Relaxed surfaces of LiBC7 (Pnma)

Miller indices refer to the conventional cell with roughly a = 17.5 Å, b = 2.5 Å, c = 7.5 Å. A slab's termination, or an adsorbate's site, needn't be the most stable one. Unless it was free, the lattice is the bulk crystal's, which may come from another functional.

A (001) slab (8 B, 56 C and 8 Li atoms), relaxed in r2SCAN+rVV10:
72
Lattice="2.5165 0 0 0 17.3885 0 0 0 27.7712" pbc="T T F"
Li 0.629 5.541 7.179
C 0.629 12.726 8.043
B 1.887 13.514 7.993
C 1.887 10.614 8.247
C 0.629 11.323 8.165
C 1.887 15.051 8.163
C 0.629 15.762 8.241
C 1.887 9.214 8.425
C 0.629 17.179 8.399
C 1.887 0.484 8.472
C 0.629 8.515 8.508
C 1.887 1.899 8.61
C 0.629 2.614 8.665
C 1.887 6.38 8.706
C 0.629 7.107 8.652
C 0.629 4.043 8.781
B 1.887 4.837 8.833
Li 0.629 14.061 9.869
Li 1.887 3.224 10.601
B 0.629 12.531 11.674
C 1.887 13.322 11.701
C 0.629 10.999 11.821
C 1.887 14.743 11.83
C 1.887 10.287 11.884
C 0.629 15.457 11.899
C 1.887 8.871 12.021
C 1.887 0.172 12.13
C 0.629 8.176 12.09
C 0.629 16.866 12.054
C 0.629 6.764 12.231
C 1.887 1.587 12.272
C 0.629 2.301 12.334
C 1.887 6.05 12.296
C 1.887 4.627 12.431
B 0.629 3.836 12.466
Li 1.887 11.956 13.556
Li 0.629 5.433 14.215
C 0.629 12.762 15.34
B 1.887 13.553 15.305
C 1.887 15.088 15.437
C 1.887 10.624 15.54
C 0.629 11.339 15.476
C 0.629 15.801 15.5
C 0.629 17.216 15.641
C 1.887 0.523 15.717
C 1.887 9.213 15.681
C 0.629 8.518 15.75
C 1.887 1.932 15.873
C 0.629 2.645 15.941
C 0.629 7.101 15.887
C 1.887 6.39 15.951
C 0.629 4.067 16.07
B 1.887 4.857 16.097
Li 0.629 14.164 17.17
Li 1.887 3.328 17.902
B 0.629 12.552 18.938
C 1.887 13.346 18.99
C 1.887 10.282 19.119
C 0.629 11.009 19.065
C 1.887 14.774 19.106
C 0.629 15.489 19.161
C 0.629 8.174 19.347
C 1.887 8.874 19.264
C 0.629 16.904 19.299
C 1.887 0.21 19.372
C 1.887 1.627 19.531
C 0.629 6.774 19.524
C 0.629 2.337 19.608
C 1.887 6.065 19.607
C 1.887 4.663 19.728
B 0.629 3.874 19.778
Li 1.887 11.847 20.593

A (001) slab (8 B, 56 C and 8 Li atoms), relaxed in r2SCAN+rVV10:
72
Lattice="2.5165 0 0 0 17.3885 0 0 0 29.3041" pbc="T T F"
Li 0.629 14.142 7.305
B 0.629 12.531 8.808
C 1.887 13.33 8.825
C 0.629 11.006 8.948
C 1.887 10.293 9.019
C 1.887 14.762 8.989
C 0.629 15.478 9.068
C 1.887 8.884 9.174
C 0.629 16.89 9.249
C 1.887 0.192 9.337
C 0.629 8.188 9.251
C 0.629 6.782 9.397
C 1.887 1.614 9.484
C 0.629 2.311 9.54
C 1.887 6.062 9.458
B 0.629 3.852 9.573
C 1.887 4.645 9.579
Li 1.887 11.898 10.715
Li 0.629 5.393 11.336
B 1.887 13.502 12.414
C 0.629 12.71 12.45
C 1.887 15.038 12.539
C 0.629 11.287 12.604
C 0.629 15.75 12.611
C 1.887 10.573 12.677
C 1.887 9.162 12.836
C 0.629 17.164 12.775
C 1.887 0.469 12.861
C 0.629 8.468 12.913
C 1.887 1.877 13.029
C 0.629 2.591 13.098
C 1.887 6.34 13.124
C 0.629 7.051 13.058
C 0.629 4.015 13.234
B 1.887 4.806 13.257
Li 0.629 14.132 14.301
Li 1.887 3.256 15.003
B 0.629 12.582 16.047
C 1.887 13.374 16.07
C 1.887 10.337 16.246
C 0.629 11.048 16.18
C 1.887 14.797 16.206
C 0.629 15.511 16.275
C 1.887 8.92 16.391
C 0.629 16.919 16.443
C 1.887 0.224 16.529
C 0.629 8.226 16.468
C 0.629 6.815 16.627
C 1.887 1.638 16.694
C 1.887 6.101 16.7
C 0.629 2.351 16.765
B 0.629 3.886 16.89
C 1.887 4.678 16.854
Li 1.887 11.995 17.968
Li 0.629 5.491 18.589
C 0.629 12.743 19.725
B 1.887 13.537 19.731
C 0.629 11.327 19.847
C 1.887 15.077 19.764
C 0.629 15.775 19.82
C 1.887 10.607 19.907
C 0.629 17.197 19.968
C 1.887 0.499 20.055
C 0.629 8.504 20.13
C 1.887 9.201 20.053
C 1.887 1.91 20.236
C 0.629 2.626 20.315
C 0.629 7.095 20.285
C 1.887 6.382 20.356
C 0.629 4.058 20.479
B 1.887 4.858 20.496
Li 1.887 3.246 21.999

A (001) slab (16 B, 112 C and 16 Li atoms), relaxed in r2SCAN+rVV10:
144
Lattice="5.033 0 0 0 17.3885 0 0 0 29.3041" pbc="T T F"
Li 1.849 11.914 7.289
Li 3.108 5.47 7.92
C 0.589 12.682 8.819
C 3.109 12.682 8.818
B 1.849 13.471 8.812
B 4.366 13.466 8.763
C 0.585 11.26 8.946
C 3.112 11.26 8.946
C 1.849 15.006 8.933
C 4.365 15 8.921
C 1.848 10.547 9.02
C 4.365 10.546 9.011
C 0.59 15.715 8.998
C 3.108 15.714 8.997
C 1.849 0.433 9.233
C 4.365 0.434 9.231
C 1.848 9.133 9.179
C 4.365 9.14 9.181
C 0.59 17.128 9.156
C 3.107 17.128 9.152
C 0.59 8.439 9.26
C 3.106 8.446 9.262
C 1.85 1.844 9.378
C 4.364 1.844 9.378
C 0.591 2.561 9.448
C 3.107 2.559 9.426
C 0.59 7.023 9.397
C 3.107 7.028 9.421
C 3.107 3.992 9.522
C 1.846 6.315 9.469
C 4.367 6.314 9.469
C 0.591 3.977 9.579
B 1.839 4.778 9.572
B 4.375 4.779 9.573
Li 0.597 14.091 10.673
Li 3.119 14.092 10.673
Li 1.865 3.248 11.352
Li 4.378 3.245 11.354
B 0.614 12.561 12.433
B 3.131 12.561 12.433
C 1.872 13.353 12.461
C 4.389 13.353 12.459
C 1.873 10.315 12.63
C 4.389 10.315 12.63
C 0.614 11.028 12.566
C 3.131 11.028 12.565
C 1.872 14.776 12.595
C 4.388 14.776 12.594
C 0.613 15.49 12.664
C 3.13 15.49 12.663
C 1.873 8.9 12.775
C 4.389 8.9 12.775
C 0.613 16.899 12.822
C 3.13 16.899 12.822
C 1.871 0.206 12.9
C 4.388 0.205 12.9
C 0.614 8.206 12.851
C 3.131 8.206 12.851
C 1.871 1.621 13.046
C 4.388 1.621 13.046
C 0.614 6.796 13.005
C 3.131 6.796 13.005
C 0.613 2.334 13.11
C 3.13 2.334 13.109
C 1.873 6.082 13.073
C 4.389 6.082 13.073
B 0.614 3.868 13.24
B 3.13 3.868 13.239
C 1.872 4.66 13.21
C 4.389 4.66 13.21
Li 1.884 11.949 14.318
Li 4.4 11.951 14.318
Li 0.633 5.44 14.986
Li 3.149 5.437 14.987
C 0.644 12.729 16.094
C 3.161 12.729 16.094
B 1.903 13.521 16.064
B 4.419 13.521 16.065
C 0.644 11.307 16.231
C 3.16 11.307 16.231
C 1.903 15.055 16.194
C 4.42 15.055 16.195
C 1.902 10.592 16.299
C 4.419 10.592 16.299
C 0.645 15.768 16.258
C 3.161 15.768 16.258
C 0.645 17.183 16.404
C 3.162 17.183 16.404
C 1.903 0.489 16.482
C 4.42 0.489 16.482
C 0.644 8.488 16.529
C 3.16 8.488 16.529
C 1.902 9.183 16.453
C 4.419 9.183 16.453
C 1.903 1.899 16.641
C 4.42 1.899 16.641
C 0.645 2.613 16.709
C 3.162 2.612 16.71
C 1.902 6.36 16.739
C 4.419 6.36 16.739
C 0.644 7.073 16.675
C 3.16 7.073 16.674
C 0.644 4.035 16.843
C 3.161 4.035 16.845
B 1.902 4.827 16.871
B 4.419 4.827 16.871
Li 0.652 14.141 17.952
Li 3.171 14.143 17.95
Li 1.92 3.298 18.631
Li 4.431 3.297 18.632
B 0.678 12.61 19.732
B 3.174 12.61 19.731
C 1.926 13.411 19.725
C 0.671 11.073 19.835
C 3.182 11.074 19.835
C 4.443 13.397 19.782
C 1.927 10.366 19.907
C 4.443 10.361 19.883
C 1.926 14.827 19.856
C 4.443 14.829 19.879
C 0.666 15.544 19.926
C 3.186 15.544 19.926
C 1.926 8.95 20.044
C 4.443 8.942 20.042
C 1.926 0.26 20.149
C 3.185 8.248 20.123
C 0.668 8.255 20.125
C 0.667 16.955 20.072
C 3.185 16.954 20.073
C 4.442 0.26 20.152
C 1.926 1.673 20.306
C 4.442 1.674 20.307
C 0.668 6.841 20.284
C 3.185 6.842 20.293
C 0.668 2.382 20.371
C 3.184 2.388 20.383
C 1.932 6.128 20.359
C 4.437 6.129 20.358
B 0.667 3.917 20.492
B 3.184 3.922 20.542
C 1.927 4.706 20.486
C 4.441 4.706 20.486
Li 4.441 11.918 21.385
Li 0.668 5.474 22.016
